Relaxed structures: Fm-3m LaN(100) on Fd-3m La2Hf2O7(110)

6 cells of LaN(100) on 1 of La2Hf2O7(110), with [011] along [1-10]; the film is strained by +1.5% and −4.3% in the plane and +1.1% along its normal. The learned potential PET-MAD placed the film on the substrate, for up to three pairs of terminations. DFT then relaxed up to 6 Å on each side of the interface, with the rest of the substrate held and the rest of the film rigid, and the same atoms of each slab alone.

The interface (20 Hf, 74 La, 54 N and 70 O atoms), relaxed in r2SCAN+rVV10:
218
Lattice="7.5917 0 0 0 10.7363 0 0 0 56" pbc="T T F"
O 1.687 8.109 6.708
O 5.905 8.106 6.713
La 3.79 9.571 6.918
Hf 7.59 9.229 7.052
O 1.476 0.012 7.269
O 6.118 0.011 7.268
O 3.797 0.723 8.547
La 1.924 6.697 8.68
La 5.668 6.697 8.679
O 3.793 8.301 8.735
O 0 2.124 8.8
O 3.796 5.185 8.789
O 0.001 5.505 8.817
Hf 1.805 1.203 8.87
Hf 5.788 1.2 8.87
O 0.002 8.545 8.864
O 2.256 2.701 10.235
O 5.335 2.703 10.232
O 1.581 10.7 10.371
O 6.01 10.699 10.374
La 7.59 4.045 10.535
Hf 3.795 4.097 10.56
Hf 0 9.323 10.762
La 3.795 9.255 10.776
O 1.579 8.074 11.048
O 6.014 8.072 11.045
O 2.236 5.364 11.057
O 5.355 5.362 11.059
O 3.796 0 12.581
La 1.898 1.342 12.581
La 5.694 1.342 12.581
O 0 2.684 12.581
O 3.796 3.165 12.581
O 0 5.849 12.581
Hf 1.898 6.71 12.581
Hf 5.694 6.71 12.581
O 3.796 7.572 12.581
O 0 10.256 12.581
O 2.238 5.368 14.139
O 5.354 5.368 14.139
O 1.558 8.052 14.139
O 6.034 8.052 14.139
La 0 4.026 14.479
Hf 3.796 4.026 14.479
Hf 0 9.394 14.479
La 3.796 9.394 14.479
O 1.558 0 14.819
O 6.034 0 14.819
O 2.238 2.684 14.819
O 5.354 2.684 14.819
O 3.796 0.481 16.377
Hf 1.898 1.342 16.377
Hf 5.694 1.342 16.377
O 0 2.203 16.377
O 3.796 4.887 16.377
O 0 5.368 16.377
La 1.898 6.71 16.377
La 5.694 6.71 16.377
O 3.796 8.052 16.377
O 0 8.533 16.377
O 1.558 0 17.935
O 6.034 0 17.935
O 2.238 2.684 17.935
O 5.354 2.684 17.935
La 0 4.026 18.275
Hf 3.796 4.026 18.275
Hf 0 9.394 18.275
La 3.796 9.394 18.275
O 2.238 5.368 18.615
O 5.354 5.368 18.615
O 1.558 8.052 18.615
O 6.034 8.052 18.615
O 3.796 0.046 20.143
O 0 5.866 20.129
La 1.917 1.421 20.154
La 5.674 1.422 20.155
O 0 2.727 20.219
O 3.796 3.185 20.208
Hf 1.884 6.663 20.157
Hf 5.708 6.663 20.157
O 3.796 7.562 20.157
O 0 10.296 20.183
O 2.226 5.35 21.707
O 5.366 5.35 21.707
O 1.552 8.048 21.689
O 6.041 8.048 21.689
La 3.796 9.252 21.911
Hf 0 9.329 22.036
Hf 3.796 4.114 22.244
La 0.001 4.019 22.275
O 1.623 10.696 22.424
O 5.97 10.696 22.424
O 2.238 2.714 22.533
O 5.354 2.714 22.533
Hf 1.818 1.236 23.885
Hf 5.775 1.236 23.885
O 3.796 8.201 23.881
O 0.001 8.614 23.919
O 0 2.13 23.991
O 3.796 5.157 23.984
O 0 5.463 24.005
La 1.896 6.753 23.96
La 5.696 6.752 23.96
O 3.796 0.893 24.256
O 1.499 0.128 25.62
O 6.094 0.128 25.62
La 3.797 9.595 25.759
Hf 0.001 9.358 25.916
O 1.731 8.1 25.963
O 5.863 8.1 25.963
N 0.001 9.462 28.028
La 1.867 0.672 28.196
La 5.729 0.672 28.196
N 3.797 9.465 28.196
La 1.891 4.147 28.27
La 5.711 4.147 28.269
La 1.91 7.606 28.262
La 5.686 7.606 28.262
N 3.797 2.287 28.43
N 0.002 2.332 28.487
N 0.002 5.827 28.52
N 3.798 5.864 28.493
N 1.879 0.525 30.785
N 5.719 0.526 30.785
N 1.923 4.128 30.773
N 5.676 4.128 30.773
La 3.798 9.501 30.845
La 0.003 2.333 30.898
La 3.799 2.329 30.87
La 0.003 5.897 30.925
La 3.799 5.896 30.919
N 1.886 7.759 30.906
N 5.712 7.759 30.907
La 0.002 9.488 30.877
La 1.901 0.542 33.588
La 5.696 0.542 33.588
N 0.003 2.331 33.588
N 3.799 2.331 33.588
La 1.901 4.12 33.588
La 5.696 4.12 33.588
N 0.003 5.91 33.588
N 3.799 5.91 33.588
La 1.901 7.699 33.588
La 5.696 7.699 33.588
N 0.003 9.489 33.588
N 3.799 9.489 33.588
N 1.901 0.542 36.262
N 5.696 0.542 36.262
La 0.003 2.331 36.262
La 3.799 2.331 36.262
N 1.901 4.12 36.262
N 5.696 4.12 36.262
La 0.003 5.91 36.262
La 3.799 5.91 36.262
N 1.901 7.699 36.262
N 5.696 7.699 36.262
La 0.003 9.489 36.262
La 3.799 9.489 36.262
La 1.901 0.542 38.936
La 5.696 0.542 38.936
N 0.003 2.331 38.936
N 3.799 2.331 38.936
La 1.901 4.12 38.936
La 5.696 4.12 38.936
N 0.003 5.91 38.936
N 3.799 5.91 38.936
La 1.901 7.699 38.936
La 5.696 7.699 38.936
N 0.003 9.489 38.936
N 3.799 9.489 38.936
N 1.901 0.542 41.611
N 5.696 0.542 41.611
La 0.003 2.331 41.611
La 3.799 2.331 41.611
N 1.901 4.12 41.611
N 5.696 4.12 41.611
La 0.003 5.91 41.611
La 3.799 5.91 41.611
N 1.901 7.699 41.611
N 5.696 7.699 41.611
La 0.003 9.489 41.611
La 3.799 9.489 41.611
La 1.901 0.542 44.285
La 5.696 0.542 44.285
N 0.003 2.331 44.285
N 3.799 2.331 44.285
La 1.901 4.12 44.285
La 5.696 4.12 44.285
N 0.003 5.91 44.285
N 3.799 5.91 44.285
La 1.901 7.699 44.285
La 5.696 7.699 44.285
N 0.003 9.489 44.285
N 3.799 9.489 44.285
La 0.003 2.331 46.894
La 3.799 2.331 46.894
La 0.003 5.91 46.894
La 3.799 5.91 46.894
La 0.003 9.489 46.894
La 3.799 9.489 46.894
N 1.897 0.545 46.977
N 5.692 0.545 46.977
N 1.897 4.123 46.977
N 5.692 4.123 46.977
N 1.897 7.702 46.977
N 5.692 7.702 46.977
N 3.792 2.323 49.349
N 7.588 2.323 49.349
N 3.792 5.902 49.349
N 7.588 5.902 49.349
N 3.792 9.481 49.349
N 7.588 9.481 49.349
La 1.901 0.543 49.451
La 5.696 0.543 49.451
La 1.901 4.121 49.451
La 5.696 4.121 49.451
La 1.901 7.7 49.451
La 5.696 7.7 49.451

The strained slab of Fm-3m LaN(100) alone (54 La and 54 N atoms), relaxed in r2SCAN+rVV10:
108
Lattice="7.5917 0 0 0 10.7363 0 0 0 34.56" pbc="T T F"
La 1.914 0.543 6.632
La 5.711 0.543 6.632
La 1.916 4.122 6.632
La 5.712 4.122 6.632
La 1.916 7.701 6.632
La 5.712 7.701 6.632
N 3.774 2.327 6.798
N 7.57 2.327 6.798
N 3.773 5.906 6.798
N 7.569 5.906 6.798
N 3.774 9.485 6.798
N 7.57 9.485 6.798
N 1.906 0.544 9.107
N 5.702 0.544 9.108
N 1.907 4.123 9.108
N 5.702 4.123 9.107
N 1.907 7.701 9.107
N 5.703 7.701 9.107
La 0.008 2.33 9.215
La 3.804 2.33 9.215
La 0.008 5.909 9.215
La 3.804 5.909 9.215
La 0.008 9.488 9.215
La 3.804 9.488 9.215
La 1.904 0.541 11.932
La 5.699 0.541 11.932
N 0.006 2.331 11.932
N 3.802 2.331 11.932
La 1.904 4.12 11.932
La 5.699 4.12 11.932
N 0.006 5.909 11.932
N 3.802 5.909 11.932
La 1.904 7.699 11.932
La 5.699 7.699 11.932
N 0.006 9.488 11.932
N 3.802 9.488 11.932
N 1.904 0.541 14.606
N 5.699 0.541 14.606
La 0.006 2.331 14.606
La 3.802 2.331 14.606
N 1.904 4.12 14.606
N 5.699 4.12 14.606
La 0.006 5.909 14.606
La 3.802 5.909 14.606
N 1.904 7.699 14.606
N 5.699 7.699 14.606
La 0.006 9.488 14.606
La 3.802 9.488 14.606
La 1.904 0.541 17.28
La 5.699 0.541 17.28
N 0.006 2.331 17.28
N 3.802 2.331 17.28
La 1.904 4.12 17.28
La 5.699 4.12 17.28
N 0.006 5.909 17.28
N 3.802 5.909 17.28
La 1.904 7.699 17.28
La 5.699 7.699 17.28
N 0.006 9.488 17.28
N 3.802 9.488 17.28
N 1.904 0.541 19.955
N 5.699 0.541 19.955
La 0.006 2.331 19.955
La 3.802 2.331 19.955
N 1.904 4.12 19.955
N 5.699 4.12 19.955
La 0.006 5.909 19.955
La 3.802 5.909 19.955
N 1.904 7.699 19.955
N 5.699 7.699 19.955
La 0.006 9.488 19.955
La 3.802 9.488 19.955
La 1.904 0.541 22.629
La 5.699 0.541 22.629
N 0.006 2.331 22.629
N 3.802 2.331 22.629
La 1.904 4.12 22.629
La 5.699 4.12 22.629
N 0.006 5.909 22.629
N 3.802 5.909 22.629
La 1.904 7.699 22.629
La 5.699 7.699 22.629
N 0.006 9.488 22.629
N 3.802 9.488 22.629
La 0.006 2.331 25.238
La 3.802 2.331 25.238
La 0.006 5.91 25.238
La 3.802 5.91 25.238
La 0.006 9.488 25.238
La 3.802 9.488 25.238
N 1.9 0.544 25.321
N 5.696 0.544 25.321
N 1.9 4.123 25.321
N 5.696 4.123 25.321
N 1.9 7.702 25.321
N 5.696 7.702 25.321
N -0.001 2.323 27.693
N 3.795 2.323 27.693
N -0.001 5.901 27.693
N 3.795 5.901 27.693
N -0.001 9.48 27.693
N 3.795 9.48 27.693
La 1.904 0.542 27.795
La 5.699 0.542 27.795
La 1.904 4.121 27.795
La 5.699 4.121 27.795
La 1.904 7.7 27.795
La 5.699 7.7 27.795
